Relaxed structures: F-43m CdS(110) on Fm-3m KBr(110)

4 cells of CdS(110) on 3 of KBr(110), with [1-10] along [1-1-2]; the film is strained by −3.3% and −3.3% in the plane and +3.7% along its normal. The learned potential PET-MAD placed the film on the substrate, for up to three pairs of terminations. DFT then relaxed up to 6 Å on each side of the interface, with the rest of the substrate held and the rest of the film rigid, and the same atoms of each slab alone.

The interface (24 Br, 44 Cd, 24 K and 44 S atoms), relaxed in r2SCAN+rVV10:
136
Lattice="4.6282 6.5452 0 -9.2563 6.5452 0 0 0 53.76" pbc="T T F"
K -2.32 3.267 6.719
K 2.308 3.267 6.719
Br -6.93 6.542 6.655
Br -2.302 6.542 6.655
Br 2.326 6.542 6.655
K -2.32 9.812 6.719
Br -4.631 3.275 8.926
Br -0.002 3.275 8.926
K -9.251 6.546 8.89
K -4.623 6.546 8.89
K 0.005 6.546 8.89
Br -4.631 9.82 8.926
K -2.314 3.273 11.252
K 2.314 3.273 11.252
Br -6.942 6.545 11.252
Br -2.314 6.545 11.252
Br 2.314 6.545 11.252
K -2.314 9.818 11.252
K 0 0 13.566
Br -4.628 3.273 13.566
Br 0 3.273 13.566
K -4.628 6.545 13.566
K 0 6.545 13.566
Br -4.628 9.818 13.566
K -2.314 3.273 15.88
K 2.314 3.273 15.88
Br -6.942 6.545 15.88
Br -2.314 6.545 15.88
Br 2.314 6.545 15.88
K -2.314 9.818 15.88
K 0 0 18.195
Br -4.628 3.273 18.195
Br 0 3.273 18.195
K -4.628 6.545 18.195
K 0 6.545 18.195
Br -4.628 9.818 18.195
Br 2.383 6.575 20.41
K -6.895 9.826 20.441
K -2.413 3.247 20.476
Br -2.401 6.572 20.54
Br -6.852 6.528 20.638
K -2.358 9.834 20.733
Br -0.032 3.345 22.393
K 0.094 6.355 22.504
K -0.043 0.335 22.892
K -4.548 6.316 22.945
Br -4.846 10.309 22.903
Br 0.123 9.404 23.258
S -6.363 5.355 25.315
S -1.373 1.818 25.402
S 0.849 5.496 25.382
S -3.744 8.109 25.454
Cd -3.839 10.579 25.482
Cd 0.812 8.012 25.631
Cd -1.151 4.197 25.855
Cd -6.049 7.654 26.159
Cd -5.264 4.571 27.448
S -4.962 11.649 27.535
Cd -0.502 1.062 27.599
Cd 1.816 4.73 27.563
S -2.761 5.078 27.594
Cd -2.741 7.586 27.677
S -0.468 8.621 27.67
S -7.485 8.719 27.786
S -1.565 1.914 29.741
S -6.196 5.277 29.723
S -3.874 8.499 29.748
Cd -1.68 4.428 29.778
S 0.694 5.284 29.765
Cd -6.278 7.783 29.8
Cd 0.649 7.797 29.768
Cd -3.956 11.02 29.767
Cd -0.519 1.221 31.905
Cd -5.147 4.494 31.905
Cd 1.795 4.494 31.905
S -2.754 5.255 31.904
Cd -2.833 7.766 31.905
S -7.382 8.528 31.904
S -0.44 8.528 31.904
S -5.068 11.8 31.904
S -1.597 1.983 34.053
Cd -1.676 4.494 34.054
S -6.225 5.255 34.053
S 0.718 5.255 34.053
Cd -6.304 7.766 34.054
Cd 0.638 7.766 34.054
S -3.911 8.528 34.053
Cd -3.99 11.039 34.054
Cd -0.519 1.221 36.204
Cd -5.147 4.494 36.204
Cd 1.795 4.494 36.204
S -2.754 5.255 36.202
Cd -2.833 7.766 36.204
S -7.382 8.528 36.202
S -0.44 8.528 36.202
S -5.068 11.8 36.202
S -1.597 1.983 38.351
Cd -1.676 4.494 38.353
S -6.225 5.255 38.351
S 0.718 5.255 38.351
Cd -6.304 7.766 38.353
Cd 0.638 7.766 38.353
S -3.911 8.528 38.351
Cd -3.99 11.039 38.353
Cd -0.519 1.221 40.502
Cd -5.147 4.494 40.502
Cd 1.795 4.494 40.502
S -2.754 5.255 40.5
Cd -2.833 7.766 40.502
S -7.382 8.528 40.5
S -0.44 8.528 40.5
S -5.068 11.8 40.5
Cd -1.634 4.467 42.593
Cd -6.262 7.74 42.593
Cd 0.68 7.74 42.593
Cd -3.948 11.012 42.593
S -1.555 1.956 42.685
S -6.183 5.229 42.685
S 0.759 5.229 42.685
S -3.869 8.502 42.685
S -2.749 5.254 44.712
S -7.377 8.527 44.712
S -0.435 8.527 44.712
S -5.063 11.799 44.712
Cd -0.512 1.218 44.911
Cd -5.14 4.49 44.911
Cd 1.802 4.49 44.911
Cd -2.826 7.763 44.911
Cd -1.311 4.24 46.432
Cd -5.939 7.512 46.432
Cd 1.003 7.513 46.432
Cd -3.625 10.785 46.432
S -1.471 1.899 47.117
S -6.099 5.172 47.117
S 0.843 5.172 47.117
S -3.785 8.444 47.117

The strained slab of F-43m CdS(110) alone (44 Cd and 44 S atoms), relaxed in r2SCAN+rVV10:
88
Lattice="4.6282 6.5452 0 -9.2563 6.5452 0 0 0 35.84" pbc="T T F"
S -1.472 1.906 7.006
S -6.101 5.178 7.006
S 0.842 5.178 7.006
S -3.786 8.451 7.006
Cd -1.312 4.247 7.689
Cd -5.94 7.519 7.69
Cd 1.002 7.519 7.69
Cd -3.626 10.792 7.689
Cd -0.514 1.225 9.213
Cd -5.142 4.497 9.213
Cd 1.8 4.497 9.213
Cd -2.828 7.77 9.213
S -2.751 5.261 9.41
S -7.379 8.534 9.411
S -0.437 8.534 9.411
S -5.065 11.806 9.41
S -1.556 1.963 11.439
S -6.184 5.236 11.439
S 0.758 5.236 11.439
S -3.87 8.509 11.439
Cd -1.635 4.474 11.528
Cd -6.263 7.746 11.528
Cd 0.679 7.746 11.528
Cd -3.949 11.019 11.528
Cd -0.521 1.228 13.623
Cd -5.149 4.501 13.623
Cd 1.793 4.501 13.623
S -2.755 5.263 13.621
Cd -2.835 7.774 13.623
S -7.384 8.535 13.621
S -0.441 8.535 13.621
S -5.069 11.808 13.621
S -1.598 1.99 15.77
Cd -1.678 4.501 15.772
S -6.227 5.263 15.77
S 0.716 5.263 15.77
Cd -6.306 7.774 15.772
Cd 0.636 7.774 15.772
S -3.913 8.535 15.77
Cd -3.992 11.046 15.772
Cd -0.521 1.228 17.921
Cd -5.149 4.501 17.921
Cd 1.793 4.501 17.921
S -2.755 5.263 17.919
Cd -2.835 7.774 17.921
S -7.384 8.535 17.919
S -0.441 8.535 17.919
S -5.069 11.808 17.919
S -1.598 1.99 20.068
Cd -1.678 4.501 20.07
S -6.227 5.263 20.068
S 0.716 5.263 20.068
Cd -6.306 7.774 20.07
Cd 0.636 7.774 20.07
S -3.913 8.535 20.068
Cd -3.992 11.046 20.07
Cd -0.521 1.228 22.219
Cd -5.149 4.501 22.219
Cd 1.793 4.501 22.219
S -2.755 5.263 22.218
Cd -2.835 7.774 22.219
S -7.384 8.535 22.218
S -0.441 8.535 22.218
S -5.069 11.808 22.218
Cd -1.636 4.474 24.31
Cd -6.264 7.747 24.31
Cd 0.678 7.747 24.31
Cd -3.95 11.019 24.31
S -1.556 1.964 24.402
S -6.185 5.236 24.402
S 0.758 5.236 24.402
S -3.871 8.509 24.402
S -2.751 5.261 26.429
S -7.379 8.534 26.429
S -0.437 8.534 26.429
S -5.065 11.807 26.429
Cd -0.514 1.225 26.628
Cd -5.142 4.497 26.628
Cd 1.8 4.497 26.628
Cd -2.828 7.77 26.628
Cd -1.313 4.247 28.15
Cd -5.941 7.52 28.15
Cd 1.001 7.52 28.15
Cd -3.627 10.792 28.15
S -1.473 1.906 28.834
S -6.101 5.179 28.834
S 0.841 5.179 28.834
S -3.787 8.452 28.834
